Relaxed structures: amorphous W50Cu29Ni21

A learned potential made each cell by melting and quenching, and DFT then relaxed it at 0 K.

A cell of the glass, with its volume free (Cu28Ni21W49), relaxed in r2SCAN:
98
Lattice="11.0502 0 0 0 11.0502 0 0 0 11.0502" pbc="T T T"
Cu 8.758 1.759 0.034
Cu 4.711 7.239 0.134
W 1.916 10.32 0.097
Cu 7.391 3.807 0.206
Ni 9.161 10.311 0.24
Cu 6.461 9.177 0.328
W 3.276 3.77 0.368
Cu 8.742 7.764 0.803
Ni 4.099 9.425 1.027
Ni 10.2 3.258 1.239
W 6.671 1.082 1.406
W 3.937 1.319 1.441
Ni 5.461 3.434 1.537
Ni 8.909 5.362 1.626
W 1.986 7.755 1.621
Cu 6.525 5.763 1.656
W 1.392 1.697 1.779
W 1.18 4.805 1.78
W 10.903 9.785 2.075
W 3.891 5.948 2.187
Ni 5.747 8.09 2.248
Ni 10.688 6.98 2.302
W 7.938 9.931 2.32
W 9.66 1.14 2.497
W 7.895 3.136 2.678
W 2.417 10.296 2.731
Cu 8 7.387 3.024
W 5.105 10.6 3.055
W 3.345 3.654 3.218
Ni 5.587 2.029 3.522
W 10.147 4.388 3.501
Cu 5.719 4.415 3.735
W 3.683 8.039 3.852
Cu 0.968 2.804 4.083
W 1.635 5.894 4.112
Cu 5.875 6.65 4.107
Cu 0.451 0.261 4.198
W 7.778 0.7 4.236
Ni 7.914 5.296 4.183
W 0.908 8.503 4.255
W 3.167 1.38 4.356
W 6.426 9.096 4.521
W 9.273 9.27 4.504
W 9.908 6.72 4.66
Ni 9.793 2.302 4.982
W 7.373 3.154 5.372
W 3.828 5.707 5.429
W 2.996 10.192 5.441
Ni 4.757 3.165 5.562
Ni 7.699 7.374 5.646
W 5.536 0.593 5.656
Cu 2.473 3.561 5.884
Cu 0.172 4.301 5.977
Cu 9.846 0.135 6.148
Ni 5.292 7.775 6.289
W 1.329 1.229 6.397
W 6.204 5.29 6.413
Cu 0.466 6.764 6.47
Cu 0.538 9.636 6.469
W 2.766 7.995 6.734
Ni 7.868 1.226 6.761
W 8.901 5.341 6.755
W 7.418 9.718 6.858
W 9.567 8.292 7.2
Ni 4.568 9.848 7.428
W 3.761 1.45 7.468
Ni 6.108 2.782 7.457
W 9.576 2.944 7.569
W 2.362 5.658 7.685
Ni 7.21 7.198 7.926
Cu 1.454 3.244 8.011
Cu 6.12 0.508 8.213
W 2.168 10.421 8.238
W 4.127 3.964 8.364
Cu 10.993 5.124 8.507
W 4.716 6.605 8.534
W 9.056 0.184 8.637
Cu 0.249 1.285 8.684
W 7.131 4.725 8.739
Cu 0.735 7.532 8.704
Ni 11.006 9.884 9.027
Ni 7.723 2.277 9.074
Cu 5.912 8.882 9.082
Ni 9.142 6.442 9.194
W 8.5 8.834 9.465
W 3.1 8.462 9.656
W 2.557 1.649 9.932
Cu 9.364 3.977 9.973
W 4.439 10.854 10.012
W 5.365 2.371 10.119
Cu 7.109 0.063 10.221
Cu 6.987 6.781 10.42
W 0.841 3.544 10.493
Ni 5.302 4.971 10.515
Cu 2.212 6.042 10.465
Cu 10.932 0.89 10.977
Cu 10.634 5.854 11.04
W 0.039 8.387 10.962

A cell of the glass, with its volume free (Cu30Ni21W51), relaxed in r2SCAN:
102
Lattice="11.1935 0 0 0 11.1935 0 0 0 11.1935" pbc="T T T"
Ni 10.136 5.217 0.113
Ni 3.599 10.597 0.395
W 2.724 3.22 0.458
Ni 5.896 10.242 0.533
W 4.534 8.068 0.68
W 8.589 3.266 0.83
Ni 9.015 7.484 0.836
W 5.797 3.687 0.882
Ni 6.522 1.33 0.954
Cu 0.109 3.222 1.038
Ni 1.302 5.369 1.031
W 10.933 9.472 1.01
W 3.78 5.524 1.185
W 10.564 0.79 1.309
Cu 8.38 10.074 1.576
W 6.625 6.094 1.672
W 2.158 7.882 1.663
W 3.815 1.448 1.91
Cu 11 6.976 2.164
Cu 9.116 5.502 2.319
W 1.782 10.573 2.268
Cu 8.167 1.161 2.515
W 6.617 8.494 2.53
Ni 4.117 9.612 2.49
Cu 5.931 11.099 2.798
Ni 2.531 4.14 2.943
W 1.303 1.873 2.97
Ni 9.939 2.663 3.002
Cu 7.564 3.807 3.022
Ni 0.077 4.665 2.976
Cu 5.925 2.192 3.232
Cu 9.113 8.312 3.243
W 5.054 4.567 3.401
Ni 1.802 6.353 3.55
W 4.656 7.174 3.525
Cu 0.283 8.832 3.725
W 10.214 11.191 3.728
Ni 7.533 6.129 4.054
Cu 7.766 10.411 4.097
Cu 3.668 0.093 4.18
Cu 2.629 8.713 4.221
Cu 3.642 2.532 4.41
Ni 5.304 9.578 4.601
W 10.405 6.517 4.705
Ni 8.386 1.599 4.825
W 9.337 4.221 4.814
W 1.242 0.064 4.925
Cu 1.102 4.274 5.021
Cu 5.74 1.031 5.241
Ni 3.349 5.272 5.225
Cu 10.809 2.162 5.363
W 6.828 3.583 5.526
W 7.168 8.178 5.461
Cu 9.496 9.28 5.5
W 5.75 5.903 5.811
W 1.597 6.778 6.03
Ni 4.254 7.841 6.002
Cu 1.918 2.302 6.133
Cu 0.592 9.188 6.18
Cu 3.039 9.802 6.273
W 7.622 0.018 6.546
Cu 3.721 0.828 6.557
Cu 10.254 0.175 6.721
W 4.447 3.502 6.685
W 8.447 5.899 6.726
Ni 10.793 4.636 6.834
Cu 10.344 7.553 7.096
W 5.543 9.864 7.067
W 8.803 2.737 7.179
W 2.097 4.557 7.593
W 4.062 6.203 7.843
W 1.41 10.974 7.93
W 5.8 1.589 7.975
W 6.528 7.522 8.034
Cu 8.753 9.319 7.959
W 0.161 2.25 8.104
W 6.618 4.621 8.191
W 2.115 8.225 8.152
Cu 0.342 6.258 8.639
Ni 8.601 0.702 8.659
W 2.811 2.111 8.669
W 9.44 4.454 8.975
W 3.789 10.761 8.961
Ni 11.003 8.735 9.091
Ni 4.499 8.408 9.329
W 9.039 6.995 9.428
W 6.575 10.538 9.36
W 4.334 3.941 9.563
W 10.676 11.08 9.609
W 7.294 2.662 9.87
W 0.887 4.054 9.931
W 5.502 6.082 10.212
W 2.659 6.501 10.159
Cu 10.07 2.258 10.279
Cu 8.986 9.448 10.441
W 1.904 9.282 10.506
W 4.73 1.435 10.591
Ni 7.757 5.25 10.75
W 1.472 0.965 10.845
W 6.941 8.088 10.764
Cu 0.205 7.204 10.924
Cu 8.435 0.579 11.069

A cell of the glass, with its volume free (Cu28Ni21W49), relaxed in r2SCAN:
98
Lattice="11.0525 0 0 0 11.0525 0 0 0 11.0525" pbc="T T T"
Ni 2.736 7.465 0.142
Cu 8.751 1.789 0.238
Cu 2.364 5.033 0.239
Ni 1.651 2.677 0.271
W 6.147 2.904 0.28
W 6.702 0.123 0.432
W 0.236 6.673 0.604
Cu 0.056 1.018 0.827
Cu 4.748 5.37 0.87
Cu 9.269 8.128 1.128
W 1.044 9.472 1.276
Ni 3.714 3.122 1.4
W 8.248 4.172 1.424
Ni 6.959 8.929 1.506
W 6.958 6.484 1.704
W 2.678 0.572 1.819
Cu 4.678 9.779 1.943
W 9.167 10.612 1.918
Ni 0.752 4.602 1.969
Cu 4.08 7.409 2.149
W 5.131 1.277 2.334
Cu 7.712 1.755 2.424
W 10.137 2.738 2.578
Cu 1.713 7.029 2.604
Cu 2.935 4.947 2.686
W 6.04 3.754 2.834
W 9.703 5.922 2.755
Cu 1.597 2.549 2.898
Cu 6.809 10.621 3.086
Cu 0.38 0.343 3.159
W 10.701 8.785 3.394
W 2.359 9.506 3.519
W 8.249 8.377 3.577
Ni 4.865 5.744 3.768
W 5.749 8.207 3.938
W 3.875 2.821 4.024
W 7.384 5.84 4.194
W 9.051 0.336 4.323
W 0.406 4.415 4.414
W 8.613 3.42 4.53
W 4.545 10.701 4.552
Cu 6.561 1.527 4.676
Ni 3.544 7.555 4.696
W 2.349 0.931 5.001
Ni 10.954 1.909 5.039
Ni 2.822 5.249 5.056
W 1.095 7.305 5.07
Ni 7.149 9.984 5.283
W 5.875 3.916 5.534
W 9.8 6.287 5.563
W 0.411 10.378 5.572
W 9.435 9.008 5.926
Ni 1.91 3.212 6.022
Ni 7.306 7.626 5.996
Ni 2.61 9.24 6.12
W 5.172 6.261 6.246
Cu 4.41 2.071 6.432
W 5.094 8.879 6.614
Cu 6.117 0.348 6.814
W 10.199 3.489 6.84
Cu 0.975 5.341 6.848
Cu 9.568 0.761 6.918
W 7.854 5.158 6.938
Cu 7.666 2.395 7.008
Ni 2.828 6.876 6.975
Cu 1.031 1.389 7.269
Ni 3.496 4.537 7.307
W 0.35 7.886 7.455
Cu 7.548 9.571 7.621
W 3.569 11.051 7.673
Ni 1.323 10.171 7.869
Cu 8.676 7.43 7.965
W 5.807 4.171 8.234
Ni 9.925 9.796 8.296
Cu 3.18 2.368 8.417
Ni 6.202 7.428 8.412
Ni 10.056 5.47 8.454
W 3.328 8.539 8.659
W 5.831 1.722 8.919
W 1.009 3.578 8.865
Cu 8.088 0.446 9.078
W 10.318 1.812 9.248
W 5.594 10.136 9.187
W 4.073 6.121 9.285
W 1.353 6.256 9.294
W 8.376 3.692 9.373
W 1.62 0.625 9.819
Ni 9.975 7.786 9.815
W 0.985 8.895 9.891
Cu 3.959 3.723 10.108
Cu 6.602 5.588 10.245
W 7.704 8.884 10.151
Cu 9.95 10.432 10.553
W 4.064 1.11 10.701
W 5.335 7.929 10.846
W 10.551 4.15 10.903
Ni 8.846 6.066 10.897
Cu 3.355 9.768 10.972

A cell of the glass, with its volume free (Cu30Ni21W51), relaxed in r2SCAN:
102
Lattice="11.1898 0 0 0 11.1898 0 0 0 11.1898" pbc="T T T"
W 1.123 8.496 0.281
W 7.764 11.15 0.328
W 0.743 1.968 0.609
W 4.259 5.226 0.649
W 4.102 7.956 0.649
Ni 4.981 10.612 0.886
W 8.961 2.478 0.979
W 1.875 6.157 1.031
W 11.044 4.473 1.144
W 6.786 4.316 1.185
W 10.302 7.08 1.349
W 6.543 8.752 1.38
W 2.562 10.374 1.489
W 10.545 0.036 1.585
W 6.157 1.619 1.623
Cu 3.406 2.373 1.586
Ni 7.834 6.754 1.814
W 8.922 9.291 2.378
Cu 8.966 4.776 2.454
Cu 5.498 6.518 2.54
Ni 2.458 8.015 2.535
W 1.775 3.881 2.818
Ni 4.12 0.527 2.973
W 1.656 1.005 3.043
W 4.997 3.834 3.016
W 10.384 2.479 3.052
Ni 3.216 5.818 3.09
W 8.342 0.517 3.208
W 0.19 8.871 3.238
Cu 6.128 10.373 3.192
Ni 0.677 6.226 3.297
Cu 7.724 2.993 3.517
Cu 4.576 8.526 3.524
Ni 9.306 6.903 3.704
Cu 7.034 8.079 3.938
W 7.092 5.449 4.233
W 2.363 9.894 4.226
Cu 5.929 1.309 4.272
Ni 3.365 2.539 4.539
W 10.753 11.091 4.465
W 10.274 4.655 4.652
W 0.788 2.498 5.037
Cu 4.508 5.659 5.009
W 2.452 7.423 5.044
W 9.154 9.101 5.173
Cu 4.523 10.541 5.28
Cu 9.267 1.893 5.421
W 5.938 3.491 5.431
W 1.738 4.878 5.439
W 10.939 7.055 5.538
Cu 6.886 10.294 5.493
Ni 2.223 0.508 5.708
W 5.38 7.973 6.081
Cu 8.354 4.003 6.191
W 8.188 6.783 6.188
Cu 7.048 1.337 6.444
W 0.683 9.461 6.369
Cu 4.425 1.441 6.522
Cu 3.874 3.877 6.77
Cu 0.041 0.984 6.96
Ni 10.835 3.396 7.046
W 9.069 10.802 7.027
Ni 2.045 2.482 7.068
W 6.03 5.483 7.119
Ni 3.476 6.183 7.176
W 3.15 8.686 7.326
Ni 1.172 6.943 7.457
Ni 7.293 8.902 7.497
Cu 10.159 5.606 7.63
W 5.21 10.422 7.829
W 9.939 8.267 7.926
Cu 9.02 2.078 7.991
Cu 6.038 2.889 8.091
W 2.283 11.172 8.128
W 1.488 4.579 8.252
Cu 8.264 4.364 8.477
Ni 7.273 0.455 8.647
Ni 10.881 10.572 8.629
Cu 3.744 2.319 8.718
Cu 7.819 6.801 8.832
W 5.145 7.413 8.816
Ni 1.122 8.75 8.991
Cu 4.124 4.735 9.073
Ni 1.072 1.92 9.185
Ni 8.6 9.913 9.286
W 2.67 6.819 9.614
W 10.439 3.503 9.791
Cu 6.342 4.82 9.773
W 0.065 6.328 9.95
W 6.263 9.417 10.046
W 3.403 9.636 9.969
Ni 5.477 0.691 10.111
Ni 9.863 0.921 10.211
W 7.476 2.429 10.201
Cu 0.965 10.885 10.53
W 3.116 1.01 10.69
W 2.128 3.912 10.67
Cu 4.918 2.962 10.812
Cu 8.463 7.955 10.844
W 8.855 5.307 10.916
Cu 10.128 9.542 10.938
Cu 6.359 6.74 11.071

A cell of the glass, with its volume free (Cu28Ni21W49), relaxed in r2SCAN:
98
Lattice="11.047 0 0 0 11.047 0 0 0 11.047" pbc="T T T"
Ni 5.477 0.256 0.045
W 1.203 0.898 0.539
W 2.11 9.472 0.498
Cu 3.361 2.873 0.657
W 10.085 4.881 0.897
W 3.422 6.983 1.045
Cu 7.981 9.605 0.976
W 5.355 5.204 1.059
Cu 0.761 7.141 1.237
Ni 9.285 7.297 1.24
W 5.188 8.985 1.266
W 10.634 9.393 1.46
W 1.736 4.787 1.59
W 5.805 2.701 1.663
Cu 8.525 2.798 1.728
W 3.971 0.243 1.928
W 9.521 0.508 2.009
Ni 6.766 0.365 2.073
Ni 7.009 7.576 2.184
W 0.105 2.769 2.273
W 7.705 5.139 2.33
Ni 3.755 4.374 3.002
W 3.064 9.047 3.029
W 1.189 11.006 2.97
W 2.687 2.204 3.064
W 10.435 6.269 3.345
W 2.233 6.574 3.43
W 8.743 8.782 3.374
W 4.991 6.889 3.581
Ni 9.577 4.011 3.691
Cu 0.571 8.534 3.669
Cu 7.528 2.557 3.791
W 5.792 9.582 3.769
W 5.303 1.417 3.977
Cu 7.834 0.15 4.174
W 5.854 4.512 4.21
W 1.348 4.189 4.385
Ni 10.216 10.484 4.503
Cu 9.645 1.788 4.559
W 7.851 6.633 4.563
W 3.354 0.014 4.879
W 0.999 1.615 5.108
Ni 10.138 7.971 5.393
Cu 3.436 2.825 5.546
W 3.697 5.453 5.533
Ni 3.499 8.234 5.528
Cu 8.136 3.855 5.747
W 10.311 5.188 5.815
W 1.288 6.73 5.771
W 1.285 9.765 5.85
Ni 5.974 2.743 5.942
Cu 5.937 7.995 5.86
W 8.158 9.393 5.974
W 5.844 10.827 6.105
Cu 8 1.255 6.4
W 6.451 5.561 6.649
Ni 1.247 3.58 6.86
W 10.354 0.236 7.028
Cu 9.976 2.863 6.956
Cu 8.787 6.913 7.004
Ni 2.058 1.076 7.186
W 3.639 10.139 7.449
Cu 4.393 1.698 7.49
Cu 4.503 4.122 7.658
W 4.462 6.897 7.729
Cu 2.039 8.064 7.693
W 10.379 8.807 7.825
Ni 5.856 9.125 7.927
Cu 2.299 5.476 7.989
W 6.986 2.943 8.116
Cu 0.002 6.286 8.05
Ni 8.411 4.91 8.192
W 8.185 10.279 8.356
Ni 7.128 7.301 8.549
Cu 5.902 0.42 8.777
Ni 8.966 1.648 8.781
Cu 2.693 3.119 8.814
W 0.46 1.682 8.926
W 1.378 10.25 8.921
Cu 10.433 4.051 9.152
Ni 6.046 5.187 9.211
W 3.287 0.846 9.821
Cu 2.596 7.354 9.77
Ni 9.573 6.232 9.915
W 4.16 9.428 9.903
Ni 8.936 8.499 10.002
W 5.362 2.801 10.07
Cu 3.596 5.019 10.127
Cu 0.253 8.092 10.143
Cu 1.006 5.677 10.216
Ni 5.103 7.142 10.197
Cu 6.665 9.202 10.152
W 10.15 10.773 10.242
W 7.829 3.912 10.601
Cu 1.172 3.35 10.701
W 7.666 1.184 10.837
W 7.387 6.613 10.892
Ni 10.007 2.3 10.978

A cell of the glass, with its volume free (Cu30Ni21W51), relaxed in r2SCAN:
102
Lattice="11.188 0 0 0 11.188 0 0 0 11.188" pbc="T T T"
Cu 2.268 7.252 0.127
Cu 8.763 1.019 0.16
Ni 7.334 2.992 0.185
W 5.546 4.762 0.307
W 3.801 2.406 0.402
Cu 2.962 4.961 0.434
W 6.171 0.591 0.521
W 9.707 3.581 0.537
Cu 1.64 0.982 0.738
Ni 4.455 6.935 1.18
W 11.083 8.074 1.155
Cu 3.794 10.937 1.228
W 10.529 10.654 1.259
Cu 0.813 5.391 1.506
W 8.33 8.111 1.508
Ni 9.647 5.963 1.71
Ni 10.795 1.856 1.772
W 5.801 9.074 1.78
Ni 5.752 2.72 1.924
Cu 2.797 8.845 1.881
W 1.817 3.087 2.169
Cu 7.711 4.445 2.241
Ni 8.111 10.609 2.183
W 8.088 1.948 2.453
W 4.125 4.5 2.711
Cu 2.497 6.585 2.716
W 3.527 1.522 3.039
Ni 10.35 4.05 3.004
W 6.18 6.31 2.952
W 5.923 0.358 3.135
W 1.199 10.932 3.065
W 9.95 9.1 3.403
Cu 0.04 6.505 3.506
Cu 9.891 0.571 3.615
Ni 4.389 7.842 3.596
Ni 7.332 8.929 3.734
Ni 3.733 10.187 3.7
Cu 1.624 4.727 3.957
W 8.576 6.559 3.958
W 1.59 8.605 4.141
W 0.571 2.133 4.323
W 5.866 3.046 4.341
W 8.573 3.444 4.599
W 7.8 0.262 4.955
W 4.103 5.481 5.125
Cu 5.614 9.724 5.118
W 2.957 2.9 5.184
Cu 10.641 7.735 5.427
W 2.326 0.113 5.509
Ni 1.69 6.427 5.499
W 6.395 7.336 5.482
W 10.965 10.555 5.646
W 5.023 0.971 5.681
W 11.042 4.279 5.753
Ni 9.661 1.823 5.933
Cu 8.416 9.014 5.903
W 6.885 4.874 6.025
W 3.797 8.126 5.979
Ni 9.101 6.297 6.369
W 1.412 8.672 6.803
W 7.266 2.078 7.042
W 0.6 1.803 7.106
W 4.961 3.512 7.068
Ni 8.987 3.999 7.133
Ni 6.749 10.528 7.09
Cu 2.213 4.28 7.229
W 3.915 10.335 7.333
Ni 5.04 6.081 7.41
Cu 0.255 6.212 7.46
W 9.301 11.167 7.624
W 3.137 1.68 7.741
Cu 2.706 6.557 7.735
W 10.07 8.562 7.767
W 7.46 6.949 8.082
Cu 5.42 8.366 8.066
Ni 5.395 0.932 8.226
W 1.097 10.698 8.434
W 0.013 3.769 8.63
Cu 9.464 5.647 8.777
Ni 7.797 9.266 8.775
W 6.675 4.648 8.961
Cu 3.015 8.644 8.984
Ni 7.535 0.6 9.327
W 8.795 2.801 9.287
Cu 3.737 3.935 9.386
W 0.594 7.899 9.509
Cu 1.768 5.457 9.584
Cu 5.686 10.145 9.595
Ni 2.088 2.006 9.761
Cu 5.668 2.481 9.805
W 4.387 6.456 9.799
Cu 3.57 0.076 9.949
W 10.96 1.334 9.959
W 9.922 10.071 10.028
Cu 9.217 7.66 10.188
Cu 10.839 5.752 10.696
W 6.52 7.595 10.681
W 1.477 9.849 10.928
Cu 0.991 3.565 11.04
W 8.09 5.541 11.004
Cu 4.153 8.961 10.99
Ni 7.637 9.903 11.073
